Relaxed structures from a DFT study of the aqueous cleavage of the Si-C bond of Si(NH2)3-CH2SiH3 (a cluster model of SiCN) by HF; 3 further explicit waters

They can include metastable forms and fragments. Learned potentials proposed many of the starting structures.

The reactants' complex (1 C, 1 F, 18 H, 3 N, 3 O and 2 Si atoms, singlet), relaxed in B3LYP-D4 in a continuum of water:
28
pbc="F F F"
N 1.502 0.697 -1.553
Si 0.799 0.153 -0.083
N -0.096 1.42 0.589
N -0.308 -1.185 -0.678
C 1.875 -0.641 1.193
Si 3.152 0.458 2.017
F -2.329 -0.2 -2.079
O -3.714 -0.194 0.093
O -0.81 1.704 -3.091
O -2.007 -1.751 1.561
H 2.131 1.498 -1.495
H 1.905 0.002 -2.184
H -0.344 1.438 1.576
H -0.711 2.007 0.031
H -0.815 -1.611 0.126
H -1.073 -0.818 -1.322
H 1.233 -1.073 1.982
H 2.402 -1.485 0.714
H 3.981 1.158 1
H 4.057 -0.347 2.878
H 2.494 1.484 2.865
H -2.419 -2.619 1.685
H -3.767 0.718 0.415
H 0.185 -1.941 -1.169
H -1.451 1.024 -2.758
H 0.026 1.449 -2.643
H -3.205 -0.143 -0.77
H -2.693 -1.201 1.101

The products' complex (1 C, 1 F, 18 H, 3 N, 3 O and 2 Si atoms, singlet), relaxed in B3LYP-D4 in a continuum of water:
28
pbc="F F F"
N -2.33 -0.803 0.219
Si -1.673 0.351 1.362
N -0.562 1.588 0.842
N -0.118 -0.884 1.601
C 2.353 -1.068 -1.176
Si 3.261 0.491 -0.686
F -3.012 1.4 1.166
O -0.226 1.754 -1.992
O -1.949 0.115 3.005
O -1.387 -0.765 -2.424
H -3.326 -0.693 0.03
H -1.691 -0.772 -1.472
H -0.332 1.701 -1.009
H 0.416 1.54 1.123
H 0.58 -0.507 2.249
H -0.406 -1.789 1.987
H 2.37 -1.8 -0.352
H 2.82 -1.532 -2.059
H 2.625 1.131 0.497
H 3.272 1.482 -1.794
H 4.675 0.191 -0.332
H -2.143 -1.792 0.383
H -0.581 0.889 -2.291
H 0.372 -1.082 0.723
H -2.713 0.604 3.343
H -0.893 2.545 0.947
H 1.302 -0.842 -1.42
H -0.707 -1.454 -2.471

An intermediate (1 C, 1 F, 18 H, 3 N, 3 O and 2 Si atoms, singlet), relaxed in B3LYP-D4 in a continuum of water:
28
pbc="F F F"
N 2.245 -0.316 -1.023
Si 0.391 -0.457 -0.268
N -1.479 -0.475 0.394
N -0.187 -0.877 -1.852
C 0.935 -1.755 0.978
Si 1.525 -1.054 2.61
F -3.025 1.581 -0.652
O 0.594 1.133 0.176
O -1.458 2.763 0.967
O -1.508 1.564 -2.801
H 2.599 -1.195 -1.413
H 2.918 -0.02 -0.31
H -1.523 -0.289 1.401
H -1.923 -1.388 0.258
H 0.464 -1.216 -2.558
H -1.068 -1.38 -1.942
H 0.103 -2.445 1.195
H 1.754 -2.369 0.566
H 2.715 -0.184 2.419
H 0.46 -0.242 3.256
H 1.905 -2.136 3.558
H -2.123 1.621 -2.023
H -0.159 1.686 0.498
H -2.098 0.238 -0.055
H -2.137 2.395 0.321
H -1.254 3.656 0.65
H -0.962 0.776 -2.584
H 2.297 0.385 -1.769

An intermediate (1 C, 1 F, 18 H, 3 N, 3 O and 2 Si atoms, singlet), relaxed in B3LYP-D4 in a continuum of water:
28
pbc="F F F"
N 1.565 0.327 1.302
Si 0.224 0.485 -0.242
N 1.183 -0.737 -1.06
N -1.008 0.023 0.916
C 0.659 2.301 -0.476
Si -0.422 3.477 0.49
F -0.965 0.461 -1.514
O 0.988 -3.371 -0.138
O -1.596 -2.747 0.695
O -2.371 -1.924 -1.902
H 1.569 -0.612 1.713
H 1.371 0.979 2.068
H 1.044 -2.433 -0.482
H 2.196 -0.682 -0.95
H -1.377 -1.789 0.843
H -0.86 0.193 1.908
H 0.551 2.554 -1.544
H 1.708 2.501 -0.201
H -0.292 3.242 1.954
H -0.058 4.898 0.234
H -1.856 3.312 0.131
H 2.526 0.518 1.004
H 1.019 -3.93 -0.929
H -1.959 0.296 0.671
H -0.724 -3.13 0.447
H 0.978 -0.835 -2.054
H -2.176 -2.316 -1.022
H -1.917 -1.06 -1.862

An intermediate (1 C, 1 F, 18 H, 3 N, 3 O and 2 Si atoms, singlet), relaxed in B3LYP-D4 in a continuum of water:
28
pbc="F F F"
N 1.192 0.173 0.993
Si 0.146 -0.29 -0.431
N 1.703 -0.56 -1.666
N -1.554 -0.119 0.609
C -0.05 1.547 -1.042
Si -1.191 1.852 -2.474
F -0.85 -0.905 -1.751
O -0.036 0.232 3.397
O 0.293 -1.976 0.106
O -0.205 -2.535 2.74
H 0.646 0.44 4.052
H 1.686 1.055 0.861
H 2.441 0.134 -1.52
H 1.425 -0.499 -2.649
H -1.709 -0.915 1.233
H -1.57 0.721 1.193
H 0.939 1.955 -1.317
H -0.394 2.175 -0.2
H -2.583 1.389 -2.211
H -1.31 3.31 -2.791
H -0.726 1.208 -3.733
H 1.9 -0.529 1.217
H 0.44 0.272 2.492
H -2.365 -0.066 -0.012
H -0.212 -2.575 -0.461
H 2.128 -1.481 -1.533
H -0.178 -1.63 3.118
H -0.007 -2.382 1.781
